Relaxed surfaces of Y2TaReB8 (Pmc21)

Miller indices refer to the conventional cell with roughly a = 3.6 Å, b = 11.7 Å, c = 6.1 Å. A slab's termination, or an adsorbate's site, needn't be the most stable one. Unless it was free, the lattice is the bulk crystal's, which may come from another functional.

A (112) slab (80 B, 10 Re, 10 Ta and 20 Y atoms), relaxed in r2SCAN with the first 48 atoms held:
120
Lattice="9.4259 0 0 2.7745 11.9169 0 0 0 25.577" pbc="T T F"
Y 2.272 1.732 10.717
Y 10.744 7.656 10.729
B 8.788 5.78 10.845
B 3.039 11.684 10.753
Ta 6.974 2.492 10.854
B 9.329 2.944 10.943
Re 6.054 8.379 10.9
B 8.341 9.004 10.94
B 4.977 1.207 11.038
B 4.667 3.1 11.035
B 3.734 8.786 11.026
B 4.075 7.08 11.103
B 0.854 3.612 12.235
B 9.976 5.413 12.221
B 4.262 11.458 12.2
B 9.38 9.485 12.302
B 4.616 9.664 12.276
B 5.673 3.781 12.398
Re 7.992 4.206 12.436
Ta 11.687 10.115 12.367
B 6.2 0.864 12.462
B 5.263 6.894 12.515
Y 6.985 10.87 12.53
Y 3.256 4.939 12.554
Y 8.924 1.281 12.992
Y 7.969 7.205 13.004
B 9.69 11.233 13.028
Ta 4.199 2.041 13.129
B 6.013 5.329 13.12
B 6.555 2.492 13.218
Re 3.279 7.928 13.175
B 5.567 8.553 13.215
B 2.203 0.756 13.313
B 1.892 2.648 13.31
B 10.386 8.335 13.301
B 10.726 6.629 13.377
B 7.506 3.161 14.51
B 7.201 4.962 14.496
B 10.913 11.007 14.474
B 6.605 9.033 14.577
B 11.268 9.213 14.551
Ta 8.912 9.664 14.641
B 3.426 0.412 14.737
B 2.899 3.33 14.672
Re 5.218 3.754 14.711
Y 9.908 4.488 14.829
B 2.488 6.442 14.789
Y 4.211 10.418 14.805
B 1.683 4.669 7.789
Ta 7.68 10.999 7.815
B 6.849 0.313 7.864
B 5.435 10.446 7.853
B 9.926 10.561 7.866
B 6.063 4.545 7.977
Y 8.737 5.916 8.006
B 5.863 6.208 8.031
Y 3.027 11.705 7.951
B 2.122 1.675 8.131
Re 3.948 5.07 8.166
B 10.685 7.818 8.153
B 2.018 6.288 8.345
Y 5.029 2.178 8.44
Y 4.06 8.095 8.408
B 2.956 0.244 8.459
Ta 9.667 2.935 8.526
B 2.544 3.33 8.453
B 11.009 9.447 8.645
B 7.713 1.589 8.707
B 7.362 3.559 8.693
Re 8.813 8.841 8.673
B 6.486 9.234 8.7
B 6.789 7.513 8.818
B 7.025 11.905 9.94
B 3.605 4.012 9.994
B 3.355 5.901 10.026
B 2.706 9.954 10.025
B 7.373 10.13 10.004
B 8.453 4.238 10.09
Re 1.415 4.671 10.108
Ta 5.033 10.566 10.071
B 8.965 1.308 10.182
B 8.017 7.327 10.248
Y 9.749 11.308 10.322
Y 6.05 5.42 10.428
Y 6.178 0.823 15.178
Y 5.187 6.775 15.187
B 6.936 10.811 15.277
Ta 1.41 1.576 15.414
B 3.249 4.886 15.397
Re 9.94 7.466 15.438
B 3.791 2.032 15.5
B 2.797 8.108 15.525
B 8.832 0.296 15.602
B 8.56 2.184 15.592
B 7.956 6.165 15.632
B 7.614 7.888 15.566
B 4.761 2.701 16.83
B 4.42 4.528 16.81
B 8.172 10.614 16.762
B 3.964 8.655 16.909
B 8.509 8.77 16.866
Ta 6.229 9.262 16.94
Re 2.413 3.312 16.967
B 3.503 11.848 17.023
B 9.598 2.871 17.061
Y 7.119 4.027 17.084
B 9.187 5.922 17.052
Y 10.883 9.949 17.1
B 10.065 4.481 17.406
B 4.225 10.332 17.37
Y 2.46 6.349 17.527
Y 3.469 0.414 17.573
B 5.995 1.676 17.625
Re 7.16 6.986 17.62
B 9.016 11.907 17.606
Ta 8.215 1.139 17.656
B 1.142 1.615 17.721
B 5.297 5.819 17.655
B 5.034 7.474 17.703
B 9.343 7.528 17.676

A (140) slab (80 B, 10 Re, 10 Ta and 20 Y atoms), relaxed in r2SCAN:
120
Lattice="6.0452 0 0 0 18.597 0 0 0 25.5652" pbc="T T F"
B 5.407 1.784 7.809
Ta 5.262 4.206 7.834
B 4.409 6.346 7.848
B 3.762 11.239 7.808
B 0.064 6.356 7.883
Y 5.29 9.06 7.945
B 2.958 15.574 8.034
B 4.621 15.564 8.03
Y 3.783 18.244 7.985
B 0.728 11.224 8.115
B 2.245 1.851 8.163
B 2.266 11.887 8.159
Re 3.733 13.507 8.292
B 3.807 2.452 8.427
Y 2.243 4.845 8.404
B 5.251 11.838 8.393
B 0.725 2.582 8.515
Ta 2.234 9.6 8.499
Y 0.734 14.128 8.51
Re 0.796 0.278 8.598
B 1.243 7.439 8.635
B 3.239 7.404 8.64
B 5.896 16.633 8.768
B 1.701 16.678 8.806
B 0.159 3.733 9.943
B 4.299 3.735 9.87
B 3.743 8.587 10.024
Ta 5.25 1.555 10.106
Re 3.783 11.055 10.109
B 4.781 13.066 10.097
B 5.37 17.73 10.063
B 0.783 8.662 10.175
B 2.866 13.106 10.197
B 2.195 17.835 10.203
Y 5.284 6.333 10.303
Y 3.752 15.622 10.479
B 5.21 9.151 10.747
Y 2.229 2.05 10.759
Ta 2.235 6.877 10.759
Y 0.756 11.396 10.783
B 3.812 18.332 10.78
B 2.349 9.287 10.854
Re 0.786 16.077 10.916
B 0.713 18.447 10.885
B 3.172 4.628 10.962
B 1.283 4.667 11.005
B 5.928 13.919 11.134
B 1.707 13.958 11.22
B 4.727 10.264 12.14
B 4.291 0.93 12.216
B 2.874 10.294 12.223
B 0.161 0.972 12.251
B 3.727 5.734 12.302
Re 3.797 8.136 12.335
B 0.804 5.843 12.419
B 5.383 14.959 12.433
Ta 5.261 17.364 12.442
Y 5.267 3.56 12.54
Y 3.774 12.818 12.649
B 2.183 15.091 12.569
Y 0.752 8.592 12.916
B 5.205 6.319 12.996
Y 2.244 17.85 13.025
Ta 2.238 4.045 13.123
B 2.361 6.45 13.132
B 3.827 15.566 13.146
Re 0.775 13.274 13.23
B 3.183 1.84 13.314
B 1.269 1.882 13.349
B 5.897 11.116 13.342
B 0.704 15.676 13.264
B 1.704 11.146 13.426
B 4.729 7.452 14.345
B 2.905 7.49 14.432
Re 3.809 5.333 14.649
B 4.306 16.743 14.56
B 0.15 16.782 14.603
B 3.735 2.963 14.68
B 5.372 12.122 14.711
Y 5.251 0.763 14.806
B 0.79 3.078 14.785
Y 3.778 10.014 14.782
B 2.187 12.258 14.818
Ta 5.258 14.533 14.806
Y 0.73 5.788 15.086
Y 2.262 15.076 15.263
B 5.218 3.574 15.362
B 5.888 8.304 15.368
B 3.805 12.748 15.39
Ta 2.227 1.257 15.459
B 2.348 3.679 15.502
B 1.759 8.344 15.468
Re 0.76 10.355 15.456
B 0.72 12.822 15.541
B 3.182 17.677 15.622
B 1.277 17.674 15.696
B 4.723 4.732 16.759
B 2.874 4.777 16.798
B 0.216 14.006 16.926
B 4.266 13.97 16.931
Re 3.819 2.534 16.967
B 3.748 0.23 17.05
B 0.784 0.36 17.138
Y 3.757 7.282 17.055
Ta 5.256 11.81 17.066
B 2.228 9.572 17.172
Y 5.266 16.564 17.161
Re 0.711 7.902 17.274
B 5.267 0.961 17.403
B 5.288 9.522 17.406
B 1.599 5.845 17.535
B 5.981 5.835 17.531
B 3.751 10.186 17.45
Y 0.76 3.165 17.58
Y 2.267 12.35 17.62
B 1.387 15.063 17.718
B 3.087 15.054 17.682
Ta 2.239 17.203 17.732
B 2.385 1.028 17.756
B 0.739 10.171 17.758

A (010) slab (16 B, 2 Re, 2 Ta and 4 Y atoms), relaxed in r2SCAN:
24
Lattice="3.6161 0 0 0 6.0452 0 0 0 25.6641" pbc="T T F"
B 1.808 0.119 7.842
B 1.808 1.8 7.829
Y 0 3.694 8.102
Re 0 0.76 8.816
B 1.808 5.31 9.301
B 1.808 2.181 9.574
B 1.808 3.782 10.24
B 1.808 0.686 10.457
Ta 0 5.222 10.86
Y 0 2.216 11.652
B 1.808 4.27 12.095
B 1.808 0.125 12.165
B 1.808 3.148 13.499
B 1.808 1.248 13.569
Y 0 5.239 14.013
Ta 0 2.199 14.804
B 1.808 3.708 15.207
B 1.808 0.759 15.424
B 1.808 5.203 16.09
B 1.808 2.287 16.363
Re 0 3.783 16.848
Y 0 0.671 17.562
B 1.808 3.141 17.822
B 1.808 4.823 17.835

A (011) slab (32 B, 4 Re, 4 Ta and 8 Y atoms), relaxed in r2SCAN with the first 18 atoms held:
48
Lattice="3.6161 0 0 0 13.1597 0 0 0 25.7932" pbc="T T F"
B 1.808 2.474 11.094
B 1.808 7.106 11.151
B 1.808 0.671 11.405
Re 0 8.627 11.403
Y 0 11.746 11.425
B 1.808 3.961 11.994
B 1.808 9.824 12.365
Y 0 5.899 12.774
B 1.808 8.039 12.754
Y 0 2.083 13.02
B 1.808 13.092 13.042
B 1.808 11.221 13.464
B 1.808 4.05 13.77
B 1.808 7.318 14.444
Y 0 9.34 14.397
Ta 0 12.441 14.448
B 1.808 0.861 14.709
B 1.808 5.601 14.735
Y 0 12.431 7.667
B 1.808 10.373 7.799
B 1.808 8.702 8.161
B 1.808 1.117 8.488
Ta 0 9.658 8.988
Y 0 6.535 9.063
B 1.808 2.829 9.304
B 1.808 4.591 9.255
B 1.808 11.264 9.416
B 1.808 12.988 9.732
Ta 0 1.405 9.852
B 1.808 8.336 9.919
Re 0 3.888 10.368
B 1.808 9.954 10.667
B 1.808 5.345 10.836
B 1.808 2.619 15.011
B 1.808 11.11 15.236
Ta 0 4.134 15.466
Re 0 6.631 15.952
B 1.808 12.756 16.002
B 1.808 8.135 16.068
B 1.808 9.844 16.416
B 1.808 5.246 16.528
B 1.808 3.365 16.643
Y 0 1.393 16.812
Re 0 11.401 16.828
B 1.808 6.851 17.234
B 1.808 12.26 17.632
B 1.808 10.606 18.024
Y 0 8.696 18.156
